Relaxed structures: Im-3m V(100) on I4/mcm Ta2B(211)

8 cells of V(100) on 2 of Ta2B(211), with [011] along [11-3]; the film is strained by +0.9% and −0.9% in the plane and +0.1% along its normal. The learned potential PET-MAD placed the film on the substrate, for up to three pairs of terminations. DFT then relaxed up to 6 Å on each side of the interface, with the rest of the substrate held and the rest of the film rigid, and the same atoms of each slab alone.

The interface (B24Ta48V64), relaxed in r2SCAN+rVV10:
136
Lattice="3.7326 7.4747 0 -5.7634 7.4747 0 0 0 38.4" pbc="T T F"
B 0.86 3.3 7.185
B -0.155 10.775 7.185
Ta -1.471 7.02 7.278
Ta 3.277 7.02 7.278
Ta -1.547 3.808 7.366
Ta -2.562 11.283 7.366
Ta -3.717 8.738 7.53
Ta 1.031 8.738 7.53
B -0.197 1.941 7.848
Ta -3.87 5.661 7.784
Ta 0.878 5.661 7.784
B -1.213 9.415 7.848
B -2.795 7.215 9.292
B 1.953 7.215 9.292
Ta 0.836 3.442 9.477
Ta -0.18 10.917 9.477
Ta -1.472 5.224 9.729
Ta -5.107 7.812 9.694
Ta -0.359 7.812 9.694
Ta -2.487 12.699 9.729
Ta -1.578 2.156 10.048
Ta -2.593 9.631 10.048
B -3.784 5.833 10.194
B 0.964 5.833 10.194
B -0.477 3.794 11.522
B -1.493 11.269 11.522
Ta -2.69 7.363 11.679
Ta 2.058 7.363 11.679
Ta 0.736 1.778 12.014
Ta -2.767 4.269 12.012
Ta 1.981 4.268 12.012
Ta -0.279 9.253 12.014
Ta -0.354 6.177 12.394
Ta -1.369 13.652 12.394
B -1.638 2.149 12.583
B -2.653 9.623 12.583
B -3.897 7.874 13.723
B 0.851 7.874 13.723
Ta -0.432 3.845 13.912
Ta -1.448 11.32 13.912
Ta -0.501 0.788 14.289
Ta -2.731 5.747 14.293
Ta 2.01 5.75 14.295
Ta -1.516 8.263 14.292
Ta 0.889 10.139 14.648
Ta -3.854 10.139 14.661
B -0.317 6.207 14.802
B -1.342 13.675 14.802
B -1.725 4.236 16.074
B -2.72 11.741 16.051
Ta -3.919 7.85 16.222
Ta 0.807 7.861 16.229
Ta -0.32 12.237 16.547
Ta -0.454 2.242 16.606
Ta 0.713 4.763 16.56
Ta -1.483 9.688 16.625
Ta -1.585 6.611 16.866
Ta 3.145 6.653 16.868
B 0.953 10.265 17.049
B -3.814 10.185 17.098
B -0.527 8.127 18.407
B -5.267 8.217 18.351
Ta -2.665 11.81 18.438
Ta -1.634 4.357 18.486
Ta -4.074 6.191 18.807
Ta 0.878 6.258 18.882
Ta -2.816 8.7 18.923
Ta 1.961 8.86 18.871
B -1.524 6.627 19.205
B 3.188 6.848 19.223
Ta -0.36 10.537 19.208
Ta 0.738 3.081 19.298
V -4.924 8.258 20.645
V -0.665 7.827 20.798
V -0.244 5.103 20.909
V -2.53 12.836 20.899
V -2.227 3.332 21.017
V -2.969 6.05 20.96
V 2.021 7.71 21.126
V -2.183 10.176 21.059
V -0.591 2.404 22.283
V -3.876 10.971 22.251
V -2.695 8.143 22.361
V -0.681 11.755 22.366
V 0.232 9.169 22.488
V -1.628 14.407 22.538
V -1.602 5.368 22.609
V 1.197 6.26 22.56
V -4.575 8.975 23.83
V 0.322 4.327 23.917
V -1.756 9.954 23.916
V 1.127 10.793 23.943
V -2.62 12.685 23.938
V -3.53 6.176 23.95
V -0.704 7.278 23.963
V 2.149 8.065 24.011
V -0.655 2.442 25.401
V -1.658 5.261 25.415
V -5.448 7.119 25.432
V -2.629 8.079 25.407
V 0.218 8.993 25.443
V -3.595 10.864 25.374
V -0.768 11.786 25.423
V 1.216 6.197 25.459
V -2.578 3.394 26.883
V 0.262 4.328 26.883
V -3.553 6.197 26.883
V -0.712 7.131 26.883
V 2.129 8.066 26.883
V -4.527 9 26.883
V -1.686 9.934 26.883
V -2.661 12.737 26.883
V -0.672 2.46 28.409
V -1.646 5.263 28.409
V 1.194 6.198 28.409
V -5.461 7.132 28.409
V -2.62 8.066 28.409
V 0.22 9.001 28.409
V -3.595 10.869 28.409
V -0.754 11.804 28.409
V -2.58 3.393 29.908
V 0.261 4.327 29.908
V -3.554 6.196 29.908
V -0.714 7.13 29.908
V 2.127 8.065 29.908
V -4.529 8.999 29.908
V -1.688 9.934 29.908
V -2.662 12.736 29.908
V -0.675 2.458 31.245
V -1.649 5.261 31.245
V 1.192 6.195 31.245
V -5.464 7.13 31.245
V -2.623 8.064 31.245
V 0.218 8.998 31.245
V -3.597 10.867 31.245
V -0.757 11.801 31.245

The strained slab of Im-3m V(100) alone (V64), relaxed in r2SCAN+rVV10:
64
Lattice="3.7326 7.4747 0 -5.7634 7.4747 0 0 0 24" pbc="T T F"
V -2.576 3.409 6.958
V 0.264 4.344 6.958
V -3.551 6.212 6.958
V -0.71 7.147 6.958
V 2.13 8.081 6.958
V -4.525 9.015 6.958
V -1.684 9.95 6.958
V -2.659 12.753 6.958
V -0.667 2.476 8.253
V -1.642 5.279 8.253
V 1.199 6.214 8.253
V -5.457 7.148 8.253
V -2.616 8.082 8.253
V 0.225 9.017 8.253
V -3.59 10.885 8.253
V -0.75 11.82 8.253
V -2.574 3.411 9.747
V 0.267 4.346 9.747
V -3.548 6.214 9.747
V -0.708 7.149 9.747
V 2.133 8.083 9.747
V -4.522 9.017 9.747
V -1.682 9.952 9.747
V -2.656 12.755 9.747
V -0.665 2.478 11.277
V -1.639 5.281 11.277
V 1.201 6.215 11.277
V -5.454 7.15 11.277
V -2.614 8.084 11.277
V 0.227 9.018 11.277
V -3.588 10.887 11.277
V -0.747 11.822 11.277
V -2.572 3.413 12.721
V 0.269 4.347 12.721
V -3.546 6.216 12.721
V -0.706 7.15 12.721
V 2.135 8.085 12.721
V -4.521 9.019 12.721
V -1.68 9.953 12.721
V -2.654 12.756 12.721
V -0.665 2.479 14.247
V -1.64 5.282 14.247
V 1.201 6.217 14.247
V -5.455 7.151 14.247
V -2.614 8.085 14.247
V 0.226 9.02 14.247
V -3.588 10.888 14.247
V -0.748 11.823 14.247
V -2.574 3.412 15.746
V 0.267 4.346 15.746
V -3.548 6.215 15.746
V -0.707 7.149 15.746
V 2.133 8.084 15.746
V -4.522 9.018 15.746
V -1.682 9.952 15.746
V -2.656 12.755 15.746
V -0.668 2.477 17.083
V -1.642 5.28 17.083
V 1.198 6.214 17.083
V -5.457 7.148 17.083
V -2.617 8.083 17.083
V 0.224 9.017 17.083
V -3.591 10.886 17.083
V -0.75 11.82 17.083
